Relaxed surfaces of LiBiSe2 (P41212)

Miller indices refer to the conventional cell with roughly a = 5.8 Å, c = 11.6 Å. A slab's termination, or an adsorbate's site, needn't be the most stable one. Unless it was free, the lattice is the bulk crystal's, which may come from another functional.

A (100) slab (8 Bi, 8 Li and 16 Se atoms), relaxed in r2SCAN+rVV10:
32
Lattice="5.7783 0 0 0 11.5636 0 0 0 23.2934" pbc="T T F"
Se 4.265 2.938 7.267
Se 1.372 11.511 7.272
Bi 4.42 0.024 7.35
Bi 1.529 2.871 7.359
Se 1.42 5.854 7.373
Se 4.306 8.592 7.367
Li 4.323 5.801 7.667
Li 1.431 8.667 7.663
Se 4.268 0.059 10.018
Se 1.385 2.827 10.026
Li 1.427 0.032 10.088
Li 4.32 2.867 10.08
Bi 1.372 5.801 10.06
Bi 4.263 8.656 10.051
Se 4.323 5.763 10.36
Se 1.431 8.684 10.361
Se 4.348 2.902 12.932
Se 1.455 11.545 12.933
Bi 4.406 0.019 13.233
Bi 1.515 2.874 13.243
Li 4.351 5.813 13.206
Li 1.458 8.649 13.213
Se 1.51 5.841 13.275
Se 4.393 8.609 13.268
Li 1.455 0.019 15.626
Li 4.347 2.885 15.63
Se 4.359 0.072 15.92
Se 1.473 2.81 15.926
Bi 1.358 5.805 15.943
Bi 4.25 8.653 15.934
Se 4.406 5.729 16.022
Se 1.514 8.72 16.027

A (101) slab (8 Bi, 8 Li and 16 Se atoms), relaxed in r2SCAN+rVV10:
32
Lattice="5.7783 0 0 0 12.9269 0 0 0 23.5404" pbc="T T F"
Se 4.315 5.745 7.252
Se 1.456 12.203 7.258
Li 1.508 5.899 7.748
Li 4.284 12.358 7.752
Se 4.378 1.89 8.518
Se 1.4 8.351 8.529
Bi 1.361 1.831 8.575
Bi 4.417 8.297 8.57
Bi 4.266 4.545 9.663
Bi 1.511 11.008 9.67
Se 1.478 4.507 9.938
Se 4.299 10.971 9.944
Se 1.489 0.742 11.01
Se 4.287 7.206 11.004
Li 4.346 0.657 11.099
Li 1.433 7.121 11.098
Li 1.457 3.233 12.441
Li 4.322 9.696 12.443
Se 4.379 3.148 12.531
Se 1.398 9.611 12.537
Se 1.41 5.846 13.596
Se 4.367 12.31 13.602
Bi 4.401 5.81 13.87
Bi 1.377 12.272 13.877
Se 1.489 2.001 15.022
Bi 4.25 2.059 14.965
Bi 1.528 8.52 14.97
Se 4.289 8.466 15.011
Li 1.395 4.459 15.788
Li 4.397 10.918 15.792
Se 4.345 4.614 16.282
Se 1.426 11.072 16.288

A (210) slab (16 Bi, 16 Li and 32 Se atoms), relaxed in r2SCAN+rVV10:
64
Lattice="11.5636 0 0 0 12.9206 0 0 0 23.7271" pbc="T T F"
Bi 2.809 5.835 7.405
Se 5.905 5.761 7.378
Se 11.476 5.896 7.401
Se 2.759 12.23 7.367
Bi 5.882 12.295 7.408
Se 8.76 12.351 7.404
Li 8.551 5.64 7.852
Li 0.143 12.102 7.856
Bi 11.501 3.479 8.587
Bi 8.738 9.93 8.592
Se 8.627 3.235 8.743
Se 2.941 3.521 8.705
Se 0.044 9.698 8.738
Se 5.723 9.976 8.692
Li 2.975 10.021 8.847
Li 5.706 3.56 8.863
Se 5.806 0.913 9.581
Se 2.864 7.374 9.575
Bi 2.862 0.553 9.709
Bi 5.811 7.011 9.723
Li 8.685 0.662 9.86
Li 0.003 7.112 9.856
Se 11.507 0.61 10.034
Se 8.725 7.067 10.03
Se 0.045 4.433 11.097
Bi 8.673 4.533 11.131
Se 8.616 10.893 11.093
Bi -0.001 10.999 11.126
Li 2.874 4.433 11.306
Se 5.716 4.707 11.269
Li 5.788 10.889 11.306
Se 2.95 11.163 11.259
Li 0.006 2.032 12.421
Li 8.656 8.487 12.421
Se 8.732 1.757 12.468
Se 11.498 8.214 12.458
Bi 5.781 1.921 12.601
Se 2.835 2.027 12.634
Bi 2.891 8.388 12.596
Se 5.827 8.488 12.63
Se 2.943 5.854 13.698
Se 5.725 12.311 13.694
Li 5.785 5.809 13.871
Li 2.903 12.259 13.867
Bi 0.029 5.91 14.004
Bi 8.644 12.368 14.018
Se 0.024 12.008 14.146
Se 8.646 5.547 14.152
Li 8.757 2.899 14.88
Li 11.487 9.36 14.864
Se 11.505 2.945 15.035
Se 5.826 3.223 14.989
Se 8.723 9.399 15.022
Se 2.846 9.686 14.984
Bi 2.956 2.99 15.135
Bi 5.719 9.441 15.14
Li 5.925 0.819 15.871
Li 2.77 7.28 15.875
Bi 0.1 0.625 16.319
Se 2.978 0.57 16.323
Se 5.694 7.025 16.326
Bi 8.591 7.085 16.322
Se 0.123 7.16 16.349
Se 8.541 0.691 16.36

A (201) slab (16 Bi, 16 Li and 32 Se atoms), relaxed in r2SCAN+rVV10:
64
Lattice="5.7783 0 0 0 23.8381 0 0 0 25.015" pbc="T T F"
Se 4.313 19.941 7.179
Se 1.486 8.33 7.354
Bi 4.069 8.276 7.426
Li 1.5 20.219 7.657
Se 1.381 22.786 7.789
Bi 4.435 22.764 7.889
Se 4.415 10.911 8.177
Li 1.423 10.688 8.381
Bi 1.568 1.807 8.601
Se 4.275 1.855 8.598
Se 1.469 13.511 8.799
Li 4.312 13.645 9.126
Se 1.429 4.616 9.32
Se 4.393 16.357 9.357
Bi 1.366 16.374 9.482
Li 4.323 4.441 9.645
Li 1.415 7.35 9.814
Bi 4.282 19.25 9.769
Se 4.373 7.294 9.93
Se 1.479 19.254 10.103
Se 4.284 22.15 10.489
Li 1.441 22.187 10.555
Bi 4.431 10.141 10.802
Se 1.47 10.093 11.053
Li 4.338 1.027 11.212
Se 1.371 1.054 11.168
Bi 1.517 12.927 11.43
Se 4.35 12.884 11.689
Bi 1.39 3.964 11.937
Se 1.506 15.849 12.091
Li 4.359 15.846 12.14
Se 4.302 3.816 12.265
Se 1.413 6.706 12.75
Li 1.47 18.514 12.875
Se 4.395 18.511 12.924
Bi 4.279 6.558 13.078
Se 1.461 21.476 13.326
Bi 4.406 21.433 13.585
Li 1.449 9.494 13.803
Se 4.26 9.467 13.848
Se 4.359 0.429 13.962
Bi 1.542 0.381 14.213
Se 1.395 12.21 14.526
Li 4.33 12.173 14.46
Se 4.368 15.106 14.912
Se 1.484 3.228 15.085
Li 4.304 3.171 15.201
Bi 1.393 15.11 15.246
Li 1.434 6.081 15.37
Bi 4.255 17.986 15.533
Se 4.318 5.906 15.695
Se 1.504 18.003 15.658
Li 1.423 20.715 15.889
Se 4.359 20.849 16.216
Se 1.386 8.667 16.417
Bi 4.457 8.715 16.414
Li 4.312 23.673 16.634
Se 1.526 23.449 16.838
Bi 1.546 11.596 17.126
Se 4.271 11.574 17.226
Li 4.389 14.141 17.358
Bi 1.18 2.246 17.589
Se 4.376 2.192 17.661
Se 1.424 14.419 17.836
